Relaxed structures: amorphous Sn69In22Ga9 oxide

A learned potential made each cell by melting and quenching, and DFT then relaxed it at 0 K.

A cell of the glass, with its volume free (Ga3In7O63Sn24), relaxed in r2SCAN+rVV10:
97
Lattice="10.664 0 0 0 10.664 0 0 0 10.664" pbc="T T T"
Sn 3.667 0.287 0.061
O 1.294 7.716 0.15
Sn 0.56 10.553 0.185
O 7.799 1.889 0.313
Sn 5.821 5.725 0.323
Sn 8.83 3.62 0.572
O 4.415 9.212 0.606
O 1.993 1.321 0.653
Sn 0.611 5.85 0.687
O 0.085 3.908 1.04
O 6.88 10.021 0.966
O 6.768 7.383 1.152
O 4.08 6.336 1.283
Ga 8.473 0.278 1.449
O 10.174 1.236 1.385
O 4.675 1.077 1.611
O 2.769 3.504 1.563
O 5.372 4.259 1.63
In 2.869 7.998 1.614
In 6.275 2.416 1.729
O 1.439 9.627 1.833
O 9.701 6.262 1.955
Sn 1.094 2.456 2.103
O 8.073 3.609 2.398
O 1.692 5.996 2.445
Sn 5.47 10.186 2.628
Sn 3.681 4.886 2.681
In 8.162 7.678 2.711
O 7.18 0.778 2.92
O 9.229 9.719 2.921
O 4.169 8.685 3.173
Ga 0.372 10.037 3.295
O 1.029 1.119 3.666
O 0.487 3.63 3.671
Sn 10.591 5.625 3.693
O 5.96 2.857 3.79
O 6.662 9.056 3.89
O 6.881 6.395 3.967
O 4.099 0.492 4.146
O 3.883 6.123 4.275
Sn 7.825 3.289 4.354
O 3.406 3.654 4.374
O 9.431 7.289 4.386
Sn 5.295 7.572 4.522
O 9.029 1.711 4.723
O 1.095 9.062 4.709
O 9.119 4.75 4.839
In 7.92 10.525 4.879
Sn 4.68 2.149 5.069
O 1.135 6.332 5.115
Sn 0.301 2.305 5.285
In 2.854 10.015 5.369
O 6.753 4.245 5.793
Sn 2.746 5.168 5.818
O 6.25 0.844 5.915
Sn 7.812 6.056 5.856
Sn 10.568 7.916 5.944
O 4.007 8.363 5.902
O 1.162 0.692 6.201
O 1.567 3.562 6.257
O 6.402 7.52 6.314
O 9.186 9.483 6.291
O 4.538 2.767 6.949
O 9.85 2.852 6.942
O 4.397 5.64 7.003
O 9.363 6.644 7.008
O 3.609 0.342 7.121
O 1.635 5.807 7.455
Sn 4.848 7.682 7.648
Sn 5.789 4.213 7.662
Sn 5.577 0.856 7.847
O 7.349 5.447 7.858
O 0.434 8.525 7.884
Sn 1.875 0.934 8.017
In 0.493 4.185 8.124
O 6.822 2.528 8.218
O 7.838 0.216 8.305
Sn 8.755 1.961 8.364
Sn 9.318 9.514 8.41
O 3.231 8.092 8.612
O 5.565 9.577 8.573
O 10.501 0.624 8.764
O 1.852 2.71 8.858
Sn 1.613 7.123 8.911
Ga 8.544 6.258 8.98
O 8.083 8.079 9.128
O 9.578 3.402 9.396
O 5.639 7.044 9.44
O 4.454 1.566 9.477
O 10.327 6.014 9.477
O 2.128 10.249 9.539
O 5.044 4.4 9.571
O 2.036 5.271 10.013
In 3.252 3.547 10.133
Sn 6.419 8.713 10.244
O 7.771 5.188 10.517
O 9.457 9.727 10.608

A cell of the glass, with its volume free (Ga4In8O66Sn24), relaxed in r2SCAN+rVV10:
102
Lattice="11.0145 0 0 0 11.0145 0 0 0 11.0145" pbc="T T T"
Sn 9.988 3.454 0.089
O 1.645 0.661 0.206
O 6.963 7.064 0.161
O 4.188 2.905 0.278
Sn 8.217 8.789 0.295
O 8.685 10.888 0.614
Sn 10.712 0.045 0.679
Sn 6.188 2.986 0.731
O 1.229 6.284 0.804
Sn 2.462 2.295 0.91
O 10.204 8.786 0.866
O 6.385 9.871 0.876
O 8.154 3.133 1.05
Sn 5.358 6.343 1.105
O 10.519 1.962 1.333
Sn 2.188 7.966 1.374
O 4.231 7.958 1.411
O 10.172 4.652 1.743
Sn 4.553 10.035 1.803
O 5.69 4.598 2.041
Sn 7.62 0.125 2.257
O 6.28 1.634 2.283
O 2.681 9.648 2.346
O 3.837 0.747 2.644
O 0.229 10.593 2.577
O 1.735 2.102 2.766
O 2.385 4.992 2.846
Sn 0.455 5.669 2.838
O 8.28 9.165 2.75
In 9.406 3.041 2.979
O 6.347 6.949 2.958
O 1.209 7.557 3.034
In 10.406 8.697 3.048
Ga 1.929 0.173 3.152
O 5.958 10.311 3.419
O 8.853 1.048 3.507
Ga 6.55 5.206 3.626
O 9.91 6.679 3.8
O 8.005 4.192 3.966
Sn 5.188 1.321 4.057
Sn 2.417 3.476 4.066
O 0.218 4.037 4.193
Sn 6.953 8.578 4.176
O 4.308 3.053 4.304
O 2.046 0.223 4.941
O 10.773 8.832 5.131
O 5.237 8.277 5.204
O 6.745 1.859 5.334
O 5.992 5.094 5.435
O 7.763 7.241 5.463
In 8.859 0.78 5.578
O 7.761 9.967 5.588
O 4.588 0.439 5.819
Sn 9.832 7.123 5.83
O 9.515 2.729 5.901
O 2.028 3.597 6
In 7.75 3.911 6.057
O 2.884 8.741 6.102
Sn 1.133 9.941 6.082
O 0.772 6.217 6.2
Sn 10.981 4.117 6.266
O 10.739 0.256 6.422
Sn 5.927 6.773 6.509
O 9.363 5.291 6.598
Sn 4.662 9.658 6.7
Ga 5.776 1.658 6.949
Sn 2.222 7.153 7.283
O 4.082 6.355 7.393
O 9.482 8.263 7.519
O 6.192 8.475 7.556
Sn 7.939 9.535 7.594
Sn 2.476 2.678 7.724
O 4.471 2.735 7.68
O 6.099 0.048 7.843
O 8.619 0.451 7.833
O 7.067 2.889 7.801
O 0.474 3.085 7.948
O 1.204 8.919 7.892
O 6.72 5.733 8.088
O 1.971 0.804 8.152
In 10.747 1.05 8.315
O 4.097 9.697 8.653
In 4.956 4.61 8.788
O 2.895 4.263 8.854
Ga 7.885 1.764 9.022
O 1.271 6.511 8.962
In 10.948 8.221 9.488
O 7.433 9.581 9.583
In 2.365 10.378 9.642
O 9.552 2.017 9.739
O 9.504 4.783 9.73
Sn 7.886 5.848 9.74
O 10.867 10.448 9.738
Sn 5.693 10.597 9.803
O 9.068 7.478 9.963
O 6.508 1.443 10.255
O 6.395 4.491 10.347
Sn 2.097 5.311 10.333
O 4.033 5.864 10.646
O 1.744 8.7 10.634
O 1.221 3.591 10.953
O 4.113 10.799 10.986

A cell of the glass, with its volume free (Ga3In7O63Sn24), relaxed in r2SCAN+rVV10:
97
Lattice="10.807 0 0 0 10.807 0 0 0 10.807" pbc="T T T"
Sn 6.386 10.212 0.324
Sn 1.986 3.24 0.395
O 6.232 4.705 0.363
O 3.979 7.42 0.478
O 6.134 1.461 0.769
Sn 4.364 5.433 0.758
Sn 0.2 0.59 1.055
Sn 7.34 3.035 1.126
O 10.264 7.214 1.121
O 2.309 5.06 1.246
O 4.513 10.288 1.264
Sn 8.41 6.523 1.444
O 8.706 4.543 1.495
O 6.74 7.635 1.533
O 0.615 2.541 1.765
Ga 3.738 8.677 1.781
O 3.232 2.415 2.03
O 8.777 1.896 2.134
O 10.062 10.07 2.312
In 4.92 1.287 2.439
O 2.087 7.924 2.36
O 6.921 10.16 2.363
O 1.608 0.164 2.579
O 4.319 5.801 2.733
O 6.231 3.224 2.773
In 9.921 3.582 2.87
Sn 2.357 5.728 3.235
O 0.244 5.383 3.276
Sn 0.851 9.149 3.3
In 8.537 0.215 3.366
Sn 6.687 8.259 3.433
O 4.669 8.682 3.393
Sn 1.882 2.075 3.466
O 8.209 6.679 3.454
O 0.076 2.42 4.326
O 2.395 3.924 4.266
O 10.452 7.998 4.373
O 5.005 1.824 4.552
Sn 6.644 3.209 4.675
O 8.723 4.041 4.721
Sn 9.784 6.033 4.709
O 7.834 9.454 4.715
O 2.218 9.508 4.814
O 7.753 1.468 4.999
O 2.66 6.785 5.013
O 2.247 1.326 5.304
O 5.904 7.537 5.26
Sn 3.966 8.348 5.262
O 10.174 10.775 5.446
O 4.807 10.113 5.838
In 9.558 2.161 5.91
O 6.06 4.628 5.856
O 0.371 5.616 6.15
O 8.598 6.835 6.102
In 1.636 3.783 6.211
Ga 6.848 6.241 6.192
In 9.489 8.747 6.152
In 6.802 10.59 6.162
Sn 4.061 1.183 6.273
Sn 1.189 10.545 6.258
O 0.701 8.625 6.831
Sn 1.711 6.915 6.993
O 5.891 1.374 7.122
O 3.394 2.823 7.198
O 3.565 7.874 7.248
O 0.219 2.714 7.273
O 2.713 0.132 7.498
O 2.559 5.179 7.499
O 8.061 9.581 7.545
O 8.639 1.683 7.851
O 6.739 6.561 8.031
O 8.861 4.555 8.13
O 0.14 10.795 8.168
Sn 4.027 4.244 8.427
O 5.945 3.671 8.46
Ga 6.837 2.032 8.604
O 9.7 8.021 8.684
Sn 9.935 3.114 8.988
Sn 9.04 10.772 9.044
O 1.752 7.3 9.135
Sn 7.7 8.042 9.066
Sn 7.262 4.954 9.283
Sn 3.981 7.875 9.285
Sn 1.846 10.63 9.294
O 7.014 0.42 9.434
O 4.552 5.93 9.401
O 5.887 8.711 9.659
O 3.41 9.659 9.808
O 7.961 3.07 10.004
O 0.577 3.954 9.985
Sn 0.136 7.761 10.197
O 9.87 1.293 10.318
O 3.718 3.638 10.307
O 8.14 6.461 10.26
O 8.35 9.437 10.499
O 1.778 1.282 10.607
O 0.627 9.678 10.679

A cell of the glass, with its volume free (Ga3In7O63Sn24), relaxed in r2SCAN+rVV10:
97
Lattice="10.7276 0 0 0 10.7276 0 0 0 10.7276" pbc="T T T"
O 4.877 9.39 0.037
O 3.842 3.94 0.075
O 7.723 9.037 0.113
O 8.819 6.329 0.464
In 9.996 9.58 0.652
In 1.663 3.792 0.986
O 6.281 5.867 1.035
O 3.235 6.182 0.99
O 1.24 8.771 1.041
Sn 6.373 10.367 1.042
O 0.281 2.346 1.249
O 0.641 5.663 1.248
Sn 3.072 9.871 1.155
Ga 9.1 1.935 1.316
O 8.278 3.673 1.33
Sn 4.675 4.816 1.761
Sn 7.673 7.299 1.777
O 2.429 0.908 2.023
O 5.536 3.042 2.049
O 4.775 0.185 2.128
O 7.65 0.743 2.174
Sn 1.757 7.107 2.174
O 9.374 8.263 2.216
O 3.437 8.371 2.421
O 6.404 8.685 2.397
O 2.994 3.715 2.648
O 10.386 10.629 2.561
Ga 0.734 1.396 2.824
Sn 4.064 1.95 2.85
O 9.444 2.269 3.208
Sn 8.554 4.077 3.346
O 4.692 5.898 3.426
O 7.725 5.92 3.43
O 1.257 8.329 3.728
In 4.945 8.105 3.813
O 1.682 5.806 3.911
Sn 10.152 9.092 3.912
Sn 8.039 1.051 4.211
O 7.224 2.943 4.341
O 1.264 1.919 4.455
O 8.378 9.787 4.578
O 9.778 7.205 4.701
O 4.444 2.3 4.774
Sn 3.436 5.368 4.905
O 3.789 10.063 4.977
O 9.581 4.589 5.076
O 6.493 7.888 5.21
O 3.618 7.347 5.338
Sn 8.024 6.593 5.411
O 0.572 10.005 5.418
Sn 2.275 8.819 5.461
O 6.372 0.438 5.607
Sn 0.408 5.901 5.57
O 9.205 1.301 5.806
O 5.054 5.055 6.021
Sn 0.413 1.165 6.098
In 6.243 3.333 6.072
Sn 4.344 0.865 6.177
O 1.984 4.652 6.182
Sn 7.255 9.489 6.303
O 1 7.595 6.519
O 7.506 5.111 6.654
O 2.398 1.536 6.835
O 8.482 7.928 6.925
O 5.022 2.399 7.411
O 0.155 2.777 7.426
Sn 9.212 4.007 7.406
O 10.327 5.63 7.443
O 7.785 2.657 7.546
O 2.738 9.085 7.49
Sn 2.032 3.436 7.852
In 5.661 5.812 7.886
O 6.078 8.644 7.869
O 8.14 10.193 8.031
O 4.349 0.157 8.104
O 0.618 10.655 8.067
O 3.696 4.524 8.292
Sn 0.887 8.621 8.28
Ga 2.404 0.451 8.524
Sn 4.346 9.02 8.845
Sn 7.953 8.315 8.907
In 7.945 1.235 8.991
O 4.343 7.016 9.007
O 7.261 6.466 9.094
O 2.781 2.095 9.349
O 6.153 4.132 9.314
Sn 4.786 2.657 9.426
O 1.508 7.045 9.362
O 9.187 4.249 9.451
O 9.961 8.312 9.468
O 1.368 4.426 9.616
Sn 3.007 5.753 9.76
O 2.559 9.861 9.874
In 10.514 5.936 9.96
O 6.173 1.271 10.196
Sn 7.574 4.9 10.486
O 9.184 0.755 10.602
